Relaxed structures: ScBiS3

Biaxial strain was applied to ScBiS3 in the (0001) plane. Positive strain is tensile. Indices refer to the conventional cell of the ordered crystal (R3c). The atoms and the rest of the lattice relaxed, so that the only stress is the imposed one.

ScBiS3 (R3c), relaxed in PBEsol (VASP):
{"group": "R3c", "cell": {"a": 6.769, "c": 17.633}, "sites": [["Bi", "6a", 0, 0, 0.4981], ["S", "18b", 0.0608, 0.3472, 0.273], ["Sc", "6a", 0, 0, 0.199]]}

ScBiS3 (R3c), -2% biaxial strain in the (0001) plane, relaxed in HSE06 (VASP):
{"group": "R3c", "cell": {"a": 6.69, "c": 18.182}, "sites": [["Bi", "6a", 0, 0, 0.4985], ["S", "18b", 0.0135, 0.3921, 0.0611], ["Sc", "6a", 0, 0, 0.3021]]}

ScBiS3 (R3c), -2% biaxial strain in the (0001) plane, relaxed in PBEsol (VASP):
{"group": "R3c", "cell": {"a": 6.634, "c": 18.073}, "sites": [["Bi", "6a", 0, 0, 0.4993], ["S", "18b", 0.058, 0.3436, 0.2732], ["Sc", "6a", 0, 0, 0.1973]]}

ScBiS3 (R3c), -2% biaxial strain in the (0001) plane, relaxed in r2SCAN (VASP):
{"group": "R3c", "cell": {"a": 6.697, "c": 18.235}, "sites": [["Bi", "6a", 0, 0, 0], ["S", "18b", 0.0119, 0.3904, 0.0606], ["Sc", "6a", 0, 0, 0.302]]}

ScBiS3 (R3c), -1% biaxial strain in the (0001) plane, relaxed in HSE06 (VASP):
{"group": "R3c", "cell": {"a": 6.759, "c": 17.995}, "sites": [["Bi", "6a", 0, 0, 0.0014], ["S", "18b", 0.0609, 0.3485, 0.272], ["Sc", "6a", 0, 0, 0.1986]]}

ScBiS3 (R3c), -1% biaxial strain in the (0001) plane, relaxed in PBEsol (VASP):
{"group": "R3c", "cell": {"a": 6.702, "c": 17.849}, "sites": [["Bi", "6a", 0, 0, 0.0013], ["S", "18b", 0.0121, 0.3927, 0.0602], ["Sc", "6a", 0, 0, 0.3018]]}

ScBiS3 (R3c), -1% biaxial strain in the (0001) plane, relaxed in r2SCAN (VASP):
{"group": "R3c", "cell": {"a": 6.766, "c": 18.031}, "sites": [["Bi", "6a", 0, 0, 0.0003], ["S", "18b", 0.0135, 0.3923, 0.0608], ["Sc", "6a", 0, 0, 0.3013]]}

ScBiS3 (R3c), +1% biaxial strain in the (0001) plane, relaxed in HSE06 (VASP):
{"group": "R3c", "cell": {"a": 6.895, "c": 17.655}, "sites": [["Bi", "6a", 0, 0, 0.0015], ["S", "18b", 0.0657, 0.3517, 0.2716], ["Sc", "6a", 0, 0, 0.1998]]}

ScBiS3 (R3c), +1% biaxial strain in the (0001) plane, relaxed in PBEsol (VASP):
{"group": "R3c", "cell": {"a": 6.837, "c": 17.422}, "sites": [["Bi", "6a", 0, 0, 0.0024], ["S", "18b", 0.0156, 0.3955, 0.0604], ["Sc", "6a", 0, 0, 0.3002]]}

ScBiS3 (R3c), +1% biaxial strain in the (0001) plane, relaxed in r2SCAN (VASP):
{"group": "R3c", "cell": {"a": 6.902, "c": 17.651}, "sites": [["Bi", "6a", 0, 0, 0.0006], ["S", "18b", 0.0167, 0.3963, 0.0611], ["Sc", "6a", 0, 0, 0.2999]]}

ScBiS3 (R3c), +2% biaxial strain in the (0001) plane, relaxed in HSE06 (VASP):
{"group": "R3c", "cell": {"a": 6.964, "c": 17.504}, "sites": [["Bi", "6a", 0, 0, 0.0017], ["S", "18b", 0.0684, 0.3533, 0.2713], ["Sc", "6a", 0, 0, 0.2004]]}

ScBiS3 (R3c), +2% biaxial strain in the (0001) plane, relaxed in PBEsol (VASP):
{"group": "R3c", "cell": {"a": 6.905, "c": 17.219}, "sites": [["Bi", "6a", 0, 0, 0.4971], ["S", "18b", 0.0637, 0.3506, 0.2728], ["Sc", "6a", 0, 0, 0.2006]]}

ScBiS3 (R3c), +2% biaxial strain in the (0001) plane, relaxed in r2SCAN (VASP):
{"group": "R3c", "cell": {"a": 6.971, "c": 17.478}, "sites": [["Bi", "6a", 0, 0, 0.4993], ["S", "18b", 0.0652, 0.3516, 0.272], ["Sc", "6a", 0, 0, 0.2007]]}

ScBiS3 (R3c), +2% biaxial strain in the (0001) plane, other dimensions held, relaxed in HSE06 (VASP):
{"group": "R3c", "cell": {"a": 6.964, "c": 17.817}, "sites": [["Bi", "6a", 0, 0, 0.0042], ["S", "18b", 0.0701, 0.3525, 0.2708], ["Sc", "6a", 0, 0, 0.1995]]}

ScBiS3 (R3c), +2% biaxial strain in the (0001) plane, other dimensions held, relaxed in PBEsol (VASP):
{"group": "R3c", "cell": {"a": 6.905, "c": 17.633}, "sites": [["Bi", "6a", 0, 0, 0.4998], ["S", "18b", 0.0641, 0.35, 0.2722], ["Sc", "6a", 0, 0, 0.1995]]}

ScBiS3 (R3c), +2% biaxial strain in the (0001) plane, other dimensions held, relaxed in r2SCAN (VASP):
{"group": "R3c", "cell": {"a": 6.971, "c": 17.838}, "sites": [["Bi", "6a", 0, 0, 0.002], ["S", "18b", 0.0662, 0.3511, 0.2715], ["Sc", "6a", 0, 0, 0.1998]]}
